Relaxed structures: P63/mmc WSe2(0001) on I41/a BaWO4(001)

10 cells of WSe2(0001) on 3 of BaWO4(001), with [1-100] along [100]; the film is strained by +2.0% and −1.8% in the plane and +0.3% along its normal. The learned potential PET-MAD placed the film on the substrate, for up to three pairs of terminations. DFT then relaxed up to 6 Å on each side of the interface, with the rest of the substrate held and the rest of the film rigid, and the same atoms of each slab alone.

The interface (18 Ba, 72 O, 80 Se and 58 W atoms), relaxed in r2SCAN+rVV10:
228
Lattice="5.609 0 0 0 16.8271 0 0 0 57.6" pbc="T T F"
O 4.385 2.014 7.053
O 1.208 3.602 7.053
O 4.385 7.623 7.053
O 1.208 9.211 7.053
O 4.385 13.232 7.053
O 1.208 14.82 7.053
Ba 2.805 -0.002 7.973
Ba 2.805 5.607 7.973
Ba 2.805 11.217 7.973
W 5.605 2.802 8.058
W 5.605 8.411 8.058
W 5.605 14.021 8.058
O 0.81 1.493 8.992
O 4.795 4.106 9.003
O 0.81 7.102 8.992
O 4.795 9.715 9.003
O 0.81 12.711 8.992
O 4.795 15.324 9.003
O 3.533 1.507 10.129
O 2.076 4.098 10.127
O 3.533 7.116 10.129
O 2.076 9.707 10.127
O 3.533 12.725 10.129
O 2.076 15.316 10.127
Ba 0.001 0 11.115
W 2.805 2.803 11.117
Ba 0.001 5.609 11.115
W 2.805 8.412 11.117
Ba 0.001 11.218 11.115
W 2.805 14.021 11.117
O 1.509 2.088 12.114
O 4.1 3.521 12.114
O 1.509 7.697 12.114
O 4.1 9.13 12.114
O 1.509 13.306 12.114
O 4.1 14.739 12.114
O 4.1 0.717 13.254
O 1.509 4.892 13.254
O 4.1 6.326 13.254
O 1.509 10.501 13.254
O 4.1 11.935 13.254
O 1.509 16.11 13.254
W 2.804 0 14.254
Ba 0 2.804 14.254
W 2.804 5.609 14.254
Ba 0 8.414 14.254
W 2.804 11.218 14.254
Ba 0 14.023 14.254
O 2.088 1.295 15.254
O 3.521 4.314 15.254
O 2.088 6.904 15.254
O 3.521 9.923 15.254
O 2.088 12.514 15.254
O 3.521 15.532 15.254
O 4.892 1.295 16.394
O 0.717 4.314 16.394
O 4.892 6.904 16.394
O 0.717 9.923 16.394
O 4.892 12.514 16.394
O 0.717 15.532 16.394
W 0 0 17.394
Ba 2.804 2.804 17.394
W 0 5.609 17.394
Ba 2.804 8.414 17.394
W 0 11.218 17.394
Ba 2.804 14.023 17.394
O 1.295 0.717 18.394
O 4.314 4.892 18.394
O 1.295 6.326 18.394
O 4.314 10.501 18.394
O 1.295 11.935 18.394
O 4.314 16.11 18.394
O 4.314 2.088 19.534
O 1.295 3.521 19.534
O 4.314 7.697 19.534
O 1.295 9.13 19.534
O 4.314 13.306 19.534
O 1.295 14.739 19.534
W 0.003 2.8 20.536
Ba 2.806 5.603 20.512
W 0 8.415 20.534
Ba 2.807 11.224 20.52
W 5.608 14.026 20.537
Ba 2.806 16.824 20.504
O 0.756 1.524 21.535
O 4.89 4.1 21.528
O 0.748 7.133 21.53
O 4.884 9.708 21.532
O 0.733 12.734 21.531
O 4.871 15.312 21.535
O 3.663 1.504 22.543
O 2.03 4.127 22.644
O 3.626 7.112 22.576
O 2.023 9.748 22.638
O 3.616 12.729 22.623
O 1.971 15.34 22.586
W 2.877 2.797 23.519
W 2.831 8.41 23.537
W 2.785 14.043 23.534
Ba 0.012 0.017 23.695
Ba 0.019 5.623 23.673
Ba 0.002 11.22 23.684
O 4.136 3.532 24.518
O 1.559 13.275 24.549
O 1.707 1.989 24.565
O 1.617 7.629 24.554
O 4.074 9.138 24.559
O 3.974 14.842 24.567
Se 2.92 0.118 27.356
Se 0.112 1.797 27.361
Se 2.912 3.479 27.37
Se 0.12 5.164 27.37
Se 2.931 6.846 27.366
Se 0.122 8.532 27.364
Se 2.916 10.218 27.365
Se 0.118 11.891 27.37
Se 2.929 13.573 27.371
Se 0.127 15.261 27.361
W 4.806 0.115 29.026
W 1.997 1.798 29.026
W 4.798 3.475 29.025
W 2.009 5.163 29.032
W 4.809 6.854 29.032
W 2.002 8.529 29.028
W 4.803 10.205 29.029
W 2.007 11.898 29.033
W 4.807 13.582 29.027
W 2.009 15.258 29.026
Se 2.923 0.116 30.69
Se 0.114 1.796 30.691
Se 2.92 3.477 30.697
Se 0.117 5.161 30.688
Se 2.926 6.848 30.696
Se 0.121 8.531 30.697
Se 2.922 10.211 30.696
Se 0.116 11.895 30.689
Se 2.928 13.58 30.698
Se 0.122 15.262 30.689
Se 4.833 0.115 33.939
Se 2.028 1.798 33.939
Se 4.833 3.481 33.939
Se 2.028 5.163 33.939
Se 4.833 6.846 33.939
Se 2.028 8.529 33.939
Se 4.833 10.211 33.939
Se 2.028 11.894 33.939
Se 4.833 13.577 33.939
Se 2.028 15.259 33.939
W 2.947 0.116 35.605
W 0.143 1.798 35.605
W 2.947 3.481 35.605
W 0.143 5.164 35.605
W 2.947 6.847 35.605
W 0.143 8.529 35.605
W 2.947 10.212 35.605
W 0.143 11.895 35.605
W 2.947 13.578 35.605
W 0.143 15.26 35.605
Se 4.832 0.116 37.272
Se 2.027 1.799 37.272
Se 4.832 3.481 37.272
Se 2.027 5.164 37.272
Se 4.832 6.847 37.272
Se 2.027 8.53 37.272
Se 4.832 10.212 37.272
Se 2.027 11.895 37.272
Se 4.832 13.578 37.272
Se 2.027 15.26 37.272
Se 2.958 0.126 40.495
Se 0.153 1.809 40.495
Se 2.958 3.492 40.495
Se 0.153 5.174 40.495
Se 2.958 6.857 40.495
Se 0.153 8.54 40.495
Se 2.958 10.223 40.495
Se 0.153 11.905 40.495
Se 2.958 13.588 40.495
Se 0.153 15.271 40.495
W 4.843 0.126 42.161
W 2.039 1.808 42.161
W 4.843 3.491 42.161
W 2.039 5.174 42.161
W 4.843 6.857 42.161
W 2.039 8.539 42.161
W 4.843 10.222 42.161
W 2.039 11.905 42.161
W 4.843 13.588 42.161
W 2.039 15.27 42.161
Se 2.959 0.125 43.827
Se 0.155 1.808 43.827
Se 2.959 3.491 43.827
Se 0.155 5.174 43.827
Se 2.959 6.856 43.827
Se 0.155 8.539 43.827
Se 2.959 10.222 43.827
Se 0.155 11.904 43.827
Se 2.959 13.587 43.827
Se 0.155 15.27 43.827
Se 4.856 0.121 47.147
Se 2.052 1.804 47.147
Se 4.856 3.486 47.147
Se 2.052 5.169 47.147
Se 4.856 6.852 47.147
Se 2.052 8.534 47.147
Se 4.856 10.217 47.147
Se 2.052 11.9 47.147
Se 4.856 13.582 47.147
Se 2.052 15.265 47.147
W 2.97 0.122 48.807
W 0.165 1.805 48.807
W 2.97 3.488 48.807
W 0.165 5.17 48.807
W 2.97 6.853 48.807
W 0.165 8.536 48.807
W 2.97 10.219 48.807
W 0.165 11.901 48.807
W 2.97 13.584 48.807
W 0.165 15.267 48.807
Se 4.856 0.122 50.47
Se 2.051 1.805 50.47
Se 4.856 3.487 50.47
Se 2.051 5.17 50.47
Se 4.856 6.853 50.47
Se 2.051 8.536 50.47
Se 4.856 10.218 50.47
Se 2.051 11.901 50.47
Se 4.856 13.584 50.47
Se 2.051 15.267 50.47

The strained slab of P63/mmc WSe2(0001) alone (80 Se and 40 W atoms), relaxed in r2SCAN+rVV10:
120
Lattice="5.609 0 0 0 16.8271 0 0 0 38.4" pbc="T T F"
Se 2.948 0.14 7.632
Se 0.143 1.823 7.632
Se 2.948 3.506 7.632
Se 0.143 5.188 7.632
Se 2.948 6.871 7.632
Se 0.143 8.553 7.632
Se 2.948 10.236 7.632
Se 0.143 11.919 7.632
Se 2.948 13.601 7.632
Se 0.143 15.285 7.632
W 4.833 0.14 9.296
W 2.028 1.823 9.295
W 4.832 3.505 9.295
W 2.028 5.188 9.295
W 4.832 6.871 9.295
W 2.028 8.553 9.295
W 4.833 10.236 9.295
W 2.028 11.919 9.295
W 4.833 13.601 9.295
W 2.028 15.284 9.295
Se 2.948 0.14 10.96
Se 0.144 1.823 10.96
Se 2.948 3.505 10.96
Se 0.144 5.188 10.96
Se 2.948 6.871 10.96
Se 0.144 8.553 10.96
Se 2.948 10.236 10.96
Se 0.144 11.919 10.96
Se 2.948 13.601 10.96
Se 0.145 15.284 10.96
Se 4.843 0.129 14.257
Se 2.039 1.811 14.257
Se 4.843 3.494 14.257
Se 2.039 5.177 14.257
Se 4.843 6.859 14.257
Se 2.039 8.542 14.257
Se 4.843 10.225 14.257
Se 2.039 11.908 14.257
Se 4.843 13.59 14.257
Se 2.039 15.273 14.257
W 2.958 0.129 15.924
W 0.153 1.812 15.924
W 2.958 3.495 15.924
W 0.153 5.177 15.924
W 2.958 6.86 15.924
W 0.153 8.543 15.924
W 2.958 10.225 15.924
W 0.153 11.908 15.924
W 2.958 13.591 15.924
W 0.153 15.274 15.924
Se 4.843 0.129 17.59
Se 2.038 1.812 17.59
Se 4.843 3.495 17.59
Se 2.038 5.178 17.59
Se 4.843 6.86 17.59
Se 2.038 8.543 17.59
Se 4.843 10.226 17.59
Se 2.038 11.908 17.59
Se 4.843 13.591 17.59
Se 2.038 15.274 17.59
Se 2.969 0.14 20.814
Se 0.164 1.822 20.814
Se 2.969 3.505 20.814
Se 0.164 5.188 20.814
Se 2.969 6.87 20.814
Se 0.164 8.553 20.814
Se 2.969 10.236 20.814
Se 0.164 11.919 20.814
Se 2.969 13.601 20.814
Se 0.164 15.284 20.814
W 4.854 0.139 22.479
W 2.049 1.822 22.479
W 4.854 3.505 22.479
W 2.049 5.187 22.479
W 4.854 6.87 22.479
W 2.049 8.553 22.479
W 4.854 10.236 22.479
W 2.049 11.918 22.479
W 4.854 13.601 22.479
W 2.049 15.284 22.479
Se 2.97 0.139 24.146
Se 0.166 1.821 24.146
Se 2.97 3.504 24.146
Se 0.166 5.187 24.146
Se 2.97 6.87 24.146
Se 0.166 8.552 24.146
Se 2.97 10.235 24.146
Se 0.166 11.918 24.146
Se 2.97 13.601 24.146
Se 0.166 15.283 24.146
Se 4.867 0.134 27.466
Se 2.062 1.817 27.466
Se 4.867 3.5 27.466
Se 2.062 5.182 27.466
Se 4.867 6.865 27.466
Se 2.062 8.548 27.466
Se 4.867 10.23 27.466
Se 2.062 11.913 27.466
Se 4.867 13.596 27.466
Se 2.062 15.278 27.466
W 2.981 0.136 29.126
W 0.176 1.818 29.126
W 2.981 3.501 29.126
W 0.176 5.184 29.126
W 2.981 6.867 29.126
W 0.176 8.549 29.126
W 2.981 10.232 29.126
W 0.176 11.915 29.126
W 2.981 13.597 29.126
W 0.176 15.28 29.126
Se 4.867 0.136 30.789
Se 2.062 1.818 30.789
Se 4.867 3.501 30.789
Se 2.062 5.184 30.789
Se 4.867 6.866 30.789
Se 2.062 8.549 30.789
Se 4.867 10.232 30.789
Se 2.062 11.915 30.789
Se 4.867 13.597 30.789
Se 2.062 15.28 30.789
